Relaxed point defects in ScGeS3 (R-3)

Each is one defect in a periodic cell, named by the atoms that it adds and removes. Nearby atoms may have rearranged, and its site needn't be the most stable one. Unless it was free, the lattice is the bulk crystal's, which may come from another functional.

One interstitial S atom (Ge10S31Sc10, charge +2), loosely relaxed in r2SCAN+rVV10:
51
Lattice="0 -7.2809 -6.3103 9.4581 -5.4606 0 -3.1527 -9.1011 6.3103" pbc="T T T"
Ge -0.102 -7.215 -5.196
S 2.146 -7.271 -4.898
S 8.295 -10.804 -4.669
S 5.165 -9.267 -4.673
S 8.292 -14.498 -4.489
S 2.058 -10.782 -4.515
S 1.695 -6.028 -2.615
Ge 3.892 -5.566 -2.523
S 7.246 -16.321 -1.554
S 1.128 -12.724 -1.569
S 4.457 -7.485 -1.572
S 4.195 -14.412 -1.509
S 7.482 -12.772 -1.464
S 4.146 -10.89 -1.509
S 7.53 -9.065 -1.488
S 1.066 -8.917 -1.486
Ge 3.106 -16.309 -1.093
Ge -0.02 -10.84 -1.1
Ge 6.349 -10.903 -1.007
S 1.465 -5.241 -0.717
Sc -0.1 -14.506 -0.181
Sc 6.279 -18.142 0.044
Sc 3.12 -1.872 -0.027
Sc 6.264 -14.525 0.079
Sc 3.168 -12.618 0.077
Sc 3.129 -9.07 0.088
Sc 6.338 -7.292 0.082
Sc -0.055 -7.289 0.312
Sc -0.098 -3.483 0.307
Ge 3.13 -16.501 1.248
Ge -0.003 -10.867 1.216
Ge 2.927 -5.454 1.164
Ge 6.275 -10.875 1.317
S 5.124 -5.427 1.415
S -1.081 -12.797 1.557
S 5.302 -16.375 1.716
S 5.173 -12.794 1.722
S 2.181 -10.874 1.709
S 5.179 -8.969 1.725
S 1.88 -14.602 1.756
S -1.171 -9.045 1.792
S 2.093 -7.384 1.816
S -1 -5.402 1.834
S 1.138 -12.655 4.63
S 4.074 -14.592 4.681
S -2.112 -11.037 4.748
S 4.243 -10.893 4.729
S 0.946 -9.112 4.692
S -2.17 -7.173 4.658
Ge 6.265 -14.577 5.104
Sc 3.158 -12.727 6.238

One interstitial S atom (Ge10S31Sc10, charge +4), relaxed in r2SCAN+rVV10:
51
Lattice="0 -7.2809 -6.3103 9.4581 -5.4606 0 -3.1527 -9.1011 6.3103" pbc="T T T"
Ge -0.275 -7.392 -5.048
S 5.221 -12.777 -4.83
S 2.028 -10.873 -4.689
S 5.2 -9.183 -4.733
S 8.154 -14.753 -4.641
S 8.233 -10.884 -4.641
S 1.827 -7.755 -4.174
Ge 3.111 -5.524 -2.033
S 1.267 -12.878 -1.852
S 7.063 -16.458 -1.784
S 4.273 -14.513 -1.67
S 4.151 -10.93 -1.675
S 7.411 -9.05 -1.7
S 4.216 -7.407 -1.712
S 7.445 -12.866 -1.596
Ge -0.321 -11.456 -1.34
S 1.008 -5.524 -1.294
Ge 3.228 -16.451 -1.184
Ge 6.348 -10.945 -1.189
S 0.786 -9.447 -1.016
Sc 0.292 -14.542 -0.192
Sc 6.286 -7.323 -0.121
Sc 6.238 -18.266 0.007
Sc 6.292 -14.6 -0.012
Sc 3.302 -12.733 -0.02
Sc 3.26 -9.154 -0.038
Sc -0.084 -3.607 0.001
Sc 3.19 -1.913 -0.028
Sc -0.142 -7.218 0.181
S -0.712 -12.261 0.874
Ge 3.242 -16.43 1.142
Ge 6.3 -10.912 1.143
Ge 0.376 -10.29 1.215
Ge 3.066 -5.477 1.341
S 2.236 -14.461 1.539
S 5.423 -16.44 1.64
S 5.265 -12.838 1.644
S 5.197 -9.011 1.563
S 2.093 -7.391 1.584
S 2.401 -10.862 1.736
S -0.993 -5.394 1.703
S -1.173 -8.904 1.844
S -0.893 -14.85 2.098
S 1.034 -12.725 4.62
S 4.287 -11.08 4.644
S 4.162 -14.584 4.682
S -2.032 -11.034 4.716
S 1.015 -9.208 4.678
S -1.987 -7.281 4.85
Ge 6.34 -14.631 5.248
Sc 3.15 -12.777 6.236

One interstitial S atom (Ge10S31Sc10, charge -2), loosely relaxed in r2SCAN+rVV10:
51
Lattice="0 -7.2809 -6.3103 9.4581 -5.4606 0 -3.1527 -9.1011 6.3103" pbc="T T T"
Sc 6.384 -10.913 -6.247
Ge 0.039 -7.223 -5.082
S 5.234 -12.67 -4.72
S 5.226 -9.193 -4.667
S 2.252 -7.356 -4.747
S 2.128 -10.79 -4.634
S 8.401 -10.81 -4.575
S 8.267 -14.446 -4.459
S 1.563 -5.196 -2.544
Ge 0.016 -10.86 -2.028
S 4.268 -14.476 -1.558
S 4.145 -10.894 -1.55
S 4.425 -7.367 -1.603
S 7.077 -16.379 -1.463
S 1.234 -12.97 -1.506
S 7.338 -12.845 -1.465
S 7.355 -8.964 -1.418
S 1.17 -8.694 -1.371
Ge 3.399 -5.422 -1.336
Ge 3.192 -16.377 -1.127
Ge 6.31 -10.922 -1.007
S 0.464 -5.44 -0.867
Sc 0.052 -14.575 -0.08
Sc 6.339 -18.185 0.021
Sc 3.141 -9.059 0.049
Sc 6.28 -14.614 0.103
Sc 3.136 -12.739 0.06
Sc 6.258 -7.251 0.147
Sc -0.112 -3.433 0.332
Sc -0.088 -7.46 0.377
Ge 0.058 -10.899 0.506
Ge 3.035 -5.436 1.022
Ge 3.16 -16.386 1.207
S -0.977 -12.783 1.339
Ge 6.264 -10.917 1.322
S 2.147 -10.877 1.496
S 5.316 -16.425 1.744
S 2.045 -14.522 1.698
S 5.187 -12.83 1.737
S -1.141 -9.268 1.673
S 5.191 -8.997 1.754
S 2.129 -7.312 1.768
S -1.028 -5.433 1.865
S 1.31 -12.586 4.699
S 4.262 -11.01 4.729
S 1.013 -9.182 4.664
S -2.068 -7.255 4.674
S 4.134 -14.592 4.778
S -2.102 -11.058 4.783
Ge 6.316 -14.58 5.21
Sc 0.043 -10.932 6.276

One interstitial S atom (Ge10S31Sc10, charge -4), loosely relaxed in r2SCAN+rVV10:
51
Lattice="0 -7.2809 -6.3103 9.4581 -5.4606 0 -3.1527 -9.1011 6.3103" pbc="T T T"
Ge 0.04 -7.194 -5.178
S 8.437 -14.578 -4.766
S 5.671 -12.703 -4.831
S 8.42 -10.777 -4.685
S 5.397 -9.073 -4.729
S 2.216 -7.106 -4.748
S 3.003 -10.175 -4.305
Ge -0.029 -10.881 -2.024
S 7.434 -12.789 -1.663
S 7.317 -9.024 -1.689
S 4.281 -14.412 -1.63
S 1.212 -8.822 -1.607
S 6.977 -16.349 -1.503
S 1.239 -12.944 -1.509
S 4.145 -10.973 -1.534
S 1.092 -5.387 -1.478
S 4.237 -7.199 -1.434
Ge 3.23 -16.322 -1.184
Ge 6.324 -10.943 -1.134
Ge 3.17 -5.419 -0.439
Sc -0.098 -3.623 -0.153
Sc 0.112 -18.079 -0.079
Sc 6.332 -18.135 -0.002
Sc 0.014 -14.474 -0.048
Sc 6.334 -14.539 -0.006
Sc 3.12 -9.093 -0.014
Sc 0.073 -7.283 -0.002
Sc 6.312 -7.209 0.005
Sc 3.13 -12.735 0.078
Ge -0.011 -10.887 0.514
Ge 3.255 -16.266 1.149
Ge 6.266 -10.9 1.189
S -1.039 -12.711 1.467
S 2.086 -10.951 1.485
S -1.078 -9.079 1.47
S 5.227 -8.99 1.645
S 1.967 -7.605 1.571
S -1.029 -5.474 1.623
S 5.4 -16.316 1.684
S 2.056 -14.482 1.691
S 5.211 -12.799 1.666
S 1.307 -4.004 1.84
Ge 3.191 -5.592 2.12
S 4.175 -14.538 4.605
S 4.231 -10.977 4.647
S 1.052 -9.056 4.647
S -2.04 -7.16 4.616
S -2.006 -10.955 4.688
S 1.056 -12.719 4.851
Ge 6.337 -14.508 5.115
Sc 3.176 -12.732 6.277

One interstitial S atom (Ge10S31Sc10, charge +3, atomic moments summing to 0.7 μB), loosely relaxed in r2SCAN+rVV10:
51
Lattice="0 -7.2809 -6.3103 9.4581 -5.4606 0 -3.1527 -9.1011 6.3103" pbc="T T T"
Ge -0.112 -7.224 -5.196
S 2.139 -7.275 -4.892
S 8.304 -10.803 -4.66
S 5.166 -9.274 -4.667
S 8.281 -14.505 -4.493
S 2.056 -10.781 -4.529
S 1.706 -5.924 -2.679
Ge 3.948 -5.56 -2.518
S 1.122 -12.711 -1.566
S 4.44 -7.499 -1.597
S 7.24 -16.319 -1.549
S 4.19 -14.409 -1.52
S 7.473 -12.776 -1.459
S 4.136 -10.88 -1.501
S 7.525 -9.067 -1.502
S 1.048 -8.934 -1.458
Ge 3.109 -16.31 -1.088
Ge -0.041 -10.856 -1.142
Ge 6.345 -10.9 -1.01
S 1.46 -5.278 -0.728
Sc -0.093 -14.535 -0.185
Sc 6.246 -18.152 0.039
Sc 3.129 -1.871 -0.028
Sc 6.239 -14.517 0.084
Sc 3.185 -12.624 0.075
Sc 3.148 -9.063 0.109
Sc 6.333 -7.299 0.069
Sc -0.08 -7.278 0.319
Sc -0.109 -3.485 0.298
Ge 2.947 -5.443 1.174
Ge 3.135 -16.514 1.253
Ge 0.008 -10.853 1.278
Ge 6.271 -10.874 1.315
S 5.137 -5.434 1.421
S -1.065 -12.783 1.567
S 5.308 -16.381 1.717
S 1.891 -14.606 1.749
S 5.17 -12.793 1.735
S 2.18 -10.876 1.717
S 5.18 -8.967 1.735
S -1.173 -9.051 1.802
S 2.082 -7.367 1.806
S -1.003 -5.399 1.837
S 1.153 -12.647 4.623
S 4.076 -14.594 4.681
S -2.107 -11.046 4.75
S 4.244 -10.894 4.724
S 0.95 -9.113 4.684
S -2.161 -7.179 4.66
Ge 6.268 -14.584 5.1
Sc 3.164 -12.732 6.248

One interstitial S atom (Ge10S31Sc10, charge +1, atomic moments summing to 0.7 μB), loosely relaxed in r2SCAN+rVV10:
51
Lattice="0 -7.2809 -6.3103 9.4581 -5.4606 0 -3.1527 -9.1011 6.3103" pbc="T T T"
Ge -0.088 -7.211 -5.188
S 5.151 -12.689 -4.85
S 2.159 -7.262 -4.885
S 8.302 -10.803 -4.661
S 5.175 -9.209 -4.668
S 8.283 -14.481 -4.486
S 2.063 -10.777 -4.505
Ge 3.828 -5.554 -2.569
S 1.565 -5.97 -2.539
S 7.26 -16.339 -1.553
S 1.124 -12.729 -1.602
S 4.232 -14.423 -1.54
S 7.478 -12.764 -1.472
S 4.15 -10.907 -1.529
S 7.52 -9.056 -1.477
S 1.078 -8.934 -1.483
S 4.399 -7.476 -1.486
Ge 3.136 -16.331 -1.14
Ge -0.005 -10.851 -1.1
Ge 6.339 -10.895 -1.012
S 1.399 -5.253 -0.649
Sc -0.058 -14.524 -0.177
Sc 6.273 -18.165 0.03
Sc 3.119 -1.866 -0.025
Sc 6.288 -14.532 0.063
Sc 3.163 -12.65 0.054
Sc 3.151 -9.07 0.088
Sc 6.29 -7.29 0.089
Sc -0.055 -7.292 0.299
Sc -0.113 -3.467 0.327
Ge 3.153 -16.46 1.195
Ge 0.01 -10.883 1.216
Ge 2.947 -5.452 1.183
Ge 6.269 -10.888 1.314
S -1.081 -12.805 1.549
S 1.966 -14.545 1.633
S 5.323 -16.373 1.688
S 5.174 -12.816 1.703
S 2.191 -10.897 1.704
S -1.154 -9.057 1.787
S 5.186 -8.989 1.759
S 2.083 -7.39 1.812
S -1.009 -5.411 1.834
S 4.058 -14.59 4.687
S 1.124 -12.63 4.722
S -2.124 -11.043 4.745
S 4.264 -10.926 4.699
S 0.959 -9.108 4.681
S -2.148 -7.192 4.665
Ge 6.249 -14.582 5.109
Sc 3.142 -12.713 6.254

Sc in place of one Ge atom (Ge9S30Sc11, charge +1), loosely relaxed in r2SCAN+rVV10:
50
Lattice="0 -7.2809 -6.3103 9.4581 -5.4606 0 -3.1527 -9.1011 6.3103" pbc="T T T"
S 8.455 -11.011 -4.988
S 1.967 -7.269 -5.017
S 8.411 -14.567 -4.885
S 5.328 -12.733 -4.724
S 2.045 -10.871 -4.722
S 5.218 -9.185 -4.721
Sc -0.026 -7.308 -3.488
S 7.236 -16.372 -1.734
S 4.234 -14.489 -1.673
S 1.116 -12.798 -1.722
S 7.445 -12.781 -1.675
S 4.116 -10.915 -1.698
S 1.028 -8.994 -1.674
S 7.417 -8.992 -1.708
S 4.277 -7.37 -1.717
S 0.961 -5.532 -1.673
Ge 3.143 -16.406 -1.218
Ge -0.059 -10.964 -1.233
Ge 6.304 -10.849 -1.232
Ge 3.201 -5.491 -1.216
Sc 6.329 -18.183 -0.06
Sc 0.02 -14.523 -0.096
Sc 3.195 -9.107 -0.067
Sc 6.263 -14.611 -0.043
Sc 3.168 -12.74 -0.047
Sc 6.308 -7.253 -0.028
Sc -0.012 -3.606 -0.039
Sc -0.003 -7.281 0.138
Ge 3.151 -16.385 1.108
Ge 0.009 -10.906 1.103
Ge 6.302 -10.929 1.101
Ge 3.151 -5.46 1.122
S 2.196 -10.898 1.541
S 5.347 -16.387 1.582
S 2.052 -14.484 1.569
S -1.068 -12.794 1.583
S 5.229 -12.83 1.558
S -1.134 -9.047 1.603
S 5.192 -9.041 1.569
S 2.099 -7.382 1.594
S -0.98 -5.446 1.622
S 1.075 -12.677 4.59
S 4.256 -11.004 4.62
S 0.954 -9.111 4.631
S -2.114 -7.29 4.799
S 4.304 -14.564 4.875
S -2.133 -10.86 4.865
Ge 6.367 -14.489 5.904
Sc 3.124 -12.742 6.226
Sc 0.017 -10.956 6.255

Sc in place of one Ge atom (Ge9S30Sc11, charge +3), loosely relaxed in r2SCAN+rVV10:
50
Lattice="0 -7.2809 -6.3103 9.4581 -5.4606 0 -3.1527 -9.1011 6.3103" pbc="T T T"
S 8.45 -11.018 -5.014
S 2.02 -7.264 -4.989
S 8.44 -14.494 -4.948
S 5.323 -12.728 -4.717
S 2.038 -10.871 -4.708
S 5.247 -9.158 -4.736
Sc 0.016 -7.285 -3.476
S 7.234 -16.374 -1.708
S 4.223 -14.526 -1.668
S 1.11 -12.809 -1.699
S 7.447 -12.787 -1.677
S 4.12 -10.93 -1.718
S 1.032 -8.991 -1.673
S 7.415 -8.99 -1.723
S 4.27 -7.368 -1.736
S 0.954 -5.523 -1.671
Ge 3.148 -16.405 -1.638
Ge -0.048 -10.953 -1.234
Ge 6.307 -10.852 -1.237
Ge 3.19 -5.494 -1.214
Sc 6.373 -18.216 -0.067
Sc -0.032 -14.509 -0.086
Sc 3.168 -12.687 -0.061
Sc 3.198 -9.093 -0.082
Sc 6.293 -7.264 -0.051
Sc -0.017 -3.621 -0.053
Sc 6.324 -14.572 -0.039
Sc 3.099 -1.884 -0.033
Sc 0.001 -7.268 0.153
Ge 0.009 -10.9 1.103
Ge 6.319 -10.914 1.098
Ge 3.144 -5.463 1.123
Ge 3.156 -16.383 1.522
S 5.224 -12.825 1.53
S 2.202 -10.911 1.542
S 5.322 -16.396 1.574
S 2.077 -14.506 1.567
S -1.067 -12.792 1.599
S -1.14 -9.046 1.625
S 5.197 -9.034 1.569
S 2.104 -7.392 1.601
S -0.973 -5.424 1.638
S 1.063 -12.669 4.606
S 4.243 -10.985 4.623
S 0.988 -9.113 4.654
S 4.274 -14.559 4.834
S -2.134 -7.333 4.814
S -2.132 -10.854 4.857
Ge 6.303 -14.538 5.952
Sc 3.11 -12.811 6.211

Sc in place of one Ge atom (Ge9S30Sc11, charge -1), loosely relaxed in r2SCAN+rVV10:
50
Lattice="0 -7.2809 -6.3103 9.4581 -5.4606 0 -3.1527 -9.1011 6.3103" pbc="T T T"
Sc 3.124 -9.09 -6.281
S 2.296 -7.245 -4.769
S 5.306 -12.744 -4.662
S 2.038 -10.889 -4.653
S 8.317 -10.763 -4.743
S 5.218 -9.17 -4.683
Sc 0.016 -7.273 -3.735
S 7.229 -16.386 -1.675
S 1.112 -12.803 -1.684
S 7.462 -12.777 -1.721
S 4.132 -10.931 -1.676
S 1.025 -9.003 -1.704
S 7.414 -8.993 -1.684
S 4.262 -7.363 -1.68
S 0.967 -5.547 -1.68
S 4.237 -14.497 -1.627
S -2.096 -14.549 -1.384
Ge 3.137 -16.419 -1.168
Ge -0.052 -10.956 -1.229
Ge 6.328 -10.863 -1.233
Ge 3.199 -5.464 -1.208
Sc 3.191 -9.105 -0.085
Sc 3.175 -20.03 -0.001
Sc 6.299 -18.239 0.03
Sc -0.009 -14.565 -0.006
Sc 6.294 -14.598 -0.04
Sc 3.145 -12.746 -0.029
Sc 6.326 -7.254 0.016
Sc -0.001 -3.602 -0.02
Sc -0.012 -7.284 0.068
Ge 0.001 -10.906 1.108
Ge 6.312 -10.942 1.103
Ge 3.145 -5.456 1.133
Ge 3.159 -16.378 1.163
S 2.191 -10.886 1.542
S 8.326 -7.454 1.529
S 5.36 -16.311 1.601
S 2.114 -14.447 1.615
S -1.063 -12.773 1.645
S 5.225 -12.828 1.561
S 5.158 -9.085 1.576
S -1.113 -9.03 1.605
S 2.078 -7.389 1.56
S -0.972 -5.508 1.616
S 4.254 -11.002 4.649
S 1.095 -12.656 4.674
S 0.959 -9.113 4.664
S 4.191 -14.574 4.924
S -2.101 -10.93 4.914
Ge 6.301 -14.56 6.042

Sc in place of one Ge atom (Ge9S30Sc11, charge -3), loosely relaxed in r2SCAN+rVV10:
50
Lattice="0 -7.2809 -6.3103 9.4581 -5.4606 0 -3.1527 -9.1011 6.3103" pbc="T T T"
Sc 6.33 -10.924 -6.286
Sc 3.11 -9.086 -6.239
S 8.316 -14.762 -4.738
S 5.287 -12.733 -4.664
S 2.035 -10.898 -4.659
S 8.312 -10.769 -4.689
S 5.236 -9.126 -4.672
S 2.304 -7.258 -4.716
Sc 0.001 -7.343 -3.692
Ge 6.286 -10.825 -2.231
S 7.233 -16.471 -1.672
S 4.222 -14.511 -1.707
S 7.589 -12.972 -1.696
S 1.034 -12.87 -1.669
S 1.064 -9.04 -1.729
S 4.272 -7.344 -1.699
S 0.987 -5.534 -1.707
S 3.885 -10.937 -1.583
S 7.494 -8.804 -1.582
S -2.105 -14.561 -1.327
Ge 3.145 -16.396 -1.159
Ge -0.046 -10.968 -1.238
Ge 3.197 -5.477 -1.197
Sc 6.316 -14.554 -0.125
Sc 3.155 -12.725 -0.057
Sc 3.195 -9.128 -0.083
Sc -0.013 -14.573 0.044
Sc -0.03 -7.293 0.025
Sc 6.342 -7.272 0.009
Sc -0.03 -3.603 -0.048
Sc 6.297 -18.23 0.063
Ge 6.302 -10.907 0.355
Ge 0.013 -10.888 1.107
Ge 3.118 -5.484 1.144
Ge 3.185 -16.33 1.175
S 5.274 -12.765 1.321
S 5.213 -9.146 1.392
S -1.052 -5.497 1.38
S 5.379 -16.288 1.595
S 2.112 -14.434 1.648
S 2.178 -10.896 1.597
S -1.115 -9.035 1.612
S 2.056 -7.399 1.575
S -1.062 -12.762 1.656
S 1.091 -12.648 4.724
S 4.248 -10.996 4.685
S 0.961 -9.117 4.707
S 4.214 -14.497 4.946
S -2.053 -10.876 4.921
Ge 6.306 -14.572 6.089

Sc in place of one Ge atom (Ge9S30Sc11, charge -2, atomic moments summing to 0.7 μB), relaxed in r2SCAN+rVV10:
50
Lattice="0 -7.2809 -6.3103 9.4581 -5.4606 0 -3.1527 -9.1011 6.3103" pbc="T T T"
Sc 3.142 -9.098 -6.267
S 8.396 -14.598 -4.843
S 8.363 -10.889 -4.786
S 2.145 -7.28 -4.81
S 5.309 -12.734 -4.692
S 2.047 -10.88 -4.678
S 5.236 -9.142 -4.685
Sc -0.012 -7.324 -3.51
Ge 6.27 -10.843 -2.162
S 7.235 -16.46 -1.669
S 4.238 -14.498 -1.683
S 1.018 -12.861 -1.659
S 1.063 -9.029 -1.685
S 4.256 -7.362 -1.714
S 0.983 -5.533 -1.682
S 7.595 -12.988 -1.632
S 3.861 -10.935 -1.568
S 7.513 -8.804 -1.591
S -2.109 -14.575 -1.39
Ge 3.155 -16.386 -1.163
Ge -0.055 -10.964 -1.199
Ge 3.205 -5.489 -1.194
Sc 6.31 -14.565 -0.07
Sc -0.027 -3.612 -0.051
Sc 6.31 -18.227 0.045
Sc -0.011 -14.568 0.029
Sc 3.147 -12.729 -0.038
Sc 3.187 -9.13 -0.045
Sc 6.332 -7.268 -0.044
Sc -0.024 -7.296 0.11
Ge 6.298 -10.895 0.394
Ge 0.013 -10.892 1.144
Ge 3.132 -5.474 1.146
Ge 3.178 -16.344 1.167
S 5.272 -12.748 1.352
S 5.241 -9.113 1.399
S -1.063 -5.455 1.413
S 5.371 -16.329 1.605
S 2.082 -14.462 1.646
S 2.178 -10.904 1.632
S 2.079 -7.383 1.621
S -1.067 -12.779 1.654
S -1.12 -9.044 1.666
S 1.082 -12.659 4.681
S 4.256 -10.989 4.68
S 0.967 -9.108 4.701
S 4.226 -14.486 4.87
S -2.039 -10.884 4.87
Ge 6.31 -14.587 5.911
Sc 3.161 -12.742 6.302

Sc in place of one S atom (Ge10S29Sc11, charge +1), loosely relaxed in r2SCAN+rVV10:
50
Lattice="0 -7.2809 -6.3103 9.4581 -5.4606 0 -3.1527 -9.1011 6.3103" pbc="T T T"
S 2.04 -10.37 -4.945
S 8.388 -14.598 -4.831
S 5.548 -12.727 -4.82
S 8.433 -10.846 -4.84
S 5.066 -9.048 -4.85
Ge 0.378 -7.293 -4.787
Sc 3.096 -8.947 -3.209
S 7.211 -16.338 -1.753
S 1.13 -12.694 -1.809
S 7.37 -8.959 -1.771
S 4.178 -14.435 -1.7
S 7.387 -12.769 -1.72
S 4.08 -10.837 -1.674
S 1.07 -8.995 -1.632
S 4.119 -7.325 -1.499
S 0.98 -5.449 -1.5
Ge 3.114 -16.377 -1.287
Ge -0.097 -10.904 -1.252
Ge 6.366 -10.849 -1.244
Ge 3.053 -5.425 -0.545
Sc 0 -14.358 -0.356
Sc 6.239 -18.195 -0.067
Sc 6.286 -14.531 -0.119
Sc -0.035 -3.525 -0.136
Sc 3.116 -12.721 -0.006
Sc -0.062 -7.193 0.039
Sc 6.348 -7.25 -0.01
Sc 3.107 -9.083 0.206
Ge 3.122 -16.271 1.043
Ge -0.056 -10.917 1.089
Ge 6.269 -10.861 1.099
S 5.28 -16.305 1.535
S 1.887 -14.469 1.488
S -1.116 -12.854 1.479
S 5.184 -12.784 1.513
S 1.91 -7.494 1.547
S 2.119 -11.005 1.619
S -1.2 -9.062 1.559
S -1.009 -5.387 1.577
S 5.204 -8.996 1.662
Ge 3.225 -5.463 2.037
S -2.095 -10.963 4.474
S 0.919 -9.015 4.511
S 1.145 -12.897 4.645
S 4.209 -10.969 4.566
S -2.113 -7.172 4.619
S 4.261 -14.586 4.704
Ge 6.417 -14.574 5.404
Sc 0.072 -11.055 5.767
Sc 3.239 -12.831 6.224

Sc in place of one S atom (Ge10S29Sc11, charge +3), loosely relaxed in r2SCAN+rVV10:
50
Lattice="0 -7.2809 -6.3103 9.4581 -5.4606 0 -3.1527 -9.1011 6.3103" pbc="T T T"
S 2.086 -10.743 -4.878
S 5.014 -9.066 -4.861
S 8.413 -14.605 -4.808
S 8.386 -10.868 -4.803
Ge 0.371 -7.274 -4.753
S 5.36 -12.696 -4.673
Sc 3.107 -9.148 -3.151
S 1.164 -12.682 -1.782
S 7.211 -16.319 -1.709
S 7.405 -12.775 -1.668
S 7.337 -8.952 -1.733
S 0.903 -5.447 -1.688
S 4.183 -14.423 -1.649
S 4.09 -10.839 -1.573
S 1.107 -8.984 -1.572
S 4.179 -7.369 -1.623
Ge 3.118 -16.359 -1.247
Ge -0.091 -10.916 -1.217
Ge 6.382 -10.865 -1.173
Ge 3.059 -5.423 -1.24
Sc 0 -14.352 -0.359
Sc -0.092 -3.558 -0.139
Sc 6.256 -18.181 -0.036
Sc 6.25 -14.542 -0.047
Sc -0.072 -7.178 0.046
Sc 3.132 -12.745 0.061
Sc 6.373 -7.257 0.051
Sc 3.121 -9.062 0.267
Ge 3.114 -16.261 1.08
Ge -0.052 -10.883 1.12
Ge 3.229 -5.458 1.105
Ge 6.266 -10.885 1.165
S 1.859 -14.466 1.518
S -1.101 -12.833 1.497
S 5.271 -16.33 1.606
S 5.188 -12.786 1.611
S -1.144 -9.001 1.587
S -0.991 -5.393 1.591
S 2.124 -10.925 1.651
S 5.213 -8.983 1.685
S 2.02 -7.243 1.671
S 1.194 -12.803 4.466
S 0.922 -9.033 4.535
S -2.097 -10.974 4.587
S 4.2 -10.97 4.621
S -2.132 -7.159 4.631
S 4.226 -14.581 4.774
Ge 6.397 -14.529 5.457
Sc 0.073 -11.056 5.78
Sc 3.252 -12.789 6.257

Sc in place of one S atom (Ge10S29Sc11, charge +5), loosely relaxed in r2SCAN+rVV10:
50
Lattice="0 -7.2809 -6.3103 9.4581 -5.4606 0 -3.1527 -9.1011 6.3103" pbc="T T T"
S 8.564 -11.207 -5.349
S 5.073 -9.085 -4.915
S 2.124 -10.737 -4.817
S 8.224 -14.685 -4.726
S 5.405 -12.64 -4.739
Ge -0.187 -7.442 -3.676
Sc 3.278 -9.255 -3.091
S 7.265 -16.289 -1.772
S 1.201 -12.702 -1.814
S 7.522 -12.747 -1.762
S 4.236 -14.418 -1.671
S 7.422 -8.909 -1.721
S 1.182 -9.021 -1.577
S 4.164 -7.357 -1.639
S 0.876 -5.38 -1.608
S 4.19 -10.901 -1.549
Ge 3.138 -16.335 -1.303
Ge -0.041 -10.941 -1.224
Ge 6.476 -10.819 -1.192
Ge 3.041 -5.412 -1.226
Sc 0.032 -14.346 -0.386
Sc 6.298 -18.096 -0.188
Sc 6.294 -14.572 -0.058
Sc 6.307 -7.263 0.026
Sc -0.096 -3.533 0.036
Sc 3.143 -12.775 0.054
Sc 0.009 -7.213 0.129
Sc 3.143 -9.1 0.292
Ge 3.146 -16.259 1.025
Ge -0.033 -10.92 1.112
Ge 3.257 -5.439 1.116
Ge 6.326 -10.938 1.159
S -1.131 -12.853 1.439
S 5.312 -16.386 1.543
S 1.866 -14.49 1.499
S 5.23 -12.826 1.567
S -1.119 -9.03 1.588
S 5.238 -9.044 1.646
S 2.142 -10.964 1.655
S 2.084 -7.248 1.7
S -0.956 -5.438 1.656
S 1.071 -12.748 4.393
S 4.035 -14.589 4.541
S 4.202 -10.952 4.535
S 0.931 -9.03 4.513
S -2.122 -7.117 4.489
S -2.235 -10.587 5.125
Ge 6.05 -14.16 5.332
Sc 0.081 -10.998 5.826
Sc 3.123 -12.769 6.048

Sc in place of one S atom (Ge10S29Sc11, charge -1), loosely relaxed in r2SCAN+rVV10:
50
Lattice="0 -7.2809 -6.3103 9.4581 -5.4606 0 -3.1527 -9.1011 6.3103" pbc="T T T"
S 2.14 -10.779 -4.909
S 5.242 -12.691 -4.793
S 8.327 -10.807 -4.81
S 8.434 -14.616 -4.716
S 4.993 -9.082 -4.704
Ge 0.405 -7.249 -4.745
Sc 3.048 -7.649 -3.552
Ge 3.019 -5.422 -1.845
S 7.27 -16.351 -1.662
S 1.15 -12.761 -1.733
S 4.211 -14.47 -1.6
S 7.343 -12.818 -1.619
S 1.176 -8.98 -1.65
S 7.362 -9.006 -1.605
S 4.093 -10.996 -1.536
S 0.667 -5.432 -1.523
S 4.391 -7.63 -1.437
Ge 3.124 -16.397 -1.253
Ge 0.004 -10.894 -1.255
Ge 6.308 -10.9 -1.115
Sc -0.021 -14.513 -0.282
Sc 6.239 -18.228 -0.007
Sc 6.29 -14.571 -0.027
Sc 3.138 -12.746 0.029
Sc -0.035 -7.222 0.03
Sc -0.033 -3.583 0.015
Sc 3.183 -9.119 0.126
Sc 6.373 -7.262 0.14
Ge 3.167 -5.431 0.625
Ge 3.097 -16.396 1.085
Ge -0.003 -10.915 1.089
Ge 6.297 -10.914 1.221
S -1.083 -12.845 1.503
S 2.078 -7.25 1.489
S 5.264 -16.347 1.594
S 1.812 -14.634 1.615
S 5.18 -12.844 1.613
S 2.155 -10.97 1.641
S -1.131 -9.07 1.614
S -0.985 -5.476 1.698
S 5.203 -9.047 1.764
S 0.974 -9.03 4.492
S 1.206 -12.588 4.581
S -2.155 -10.977 4.598
S 4.252 -10.977 4.62
S -2.132 -7.199 4.664
S 4.191 -14.585 4.856
Ge 6.4 -14.569 5.487
Sc -0.014 -10.96 5.949
Sc 3.166 -12.772 6.278
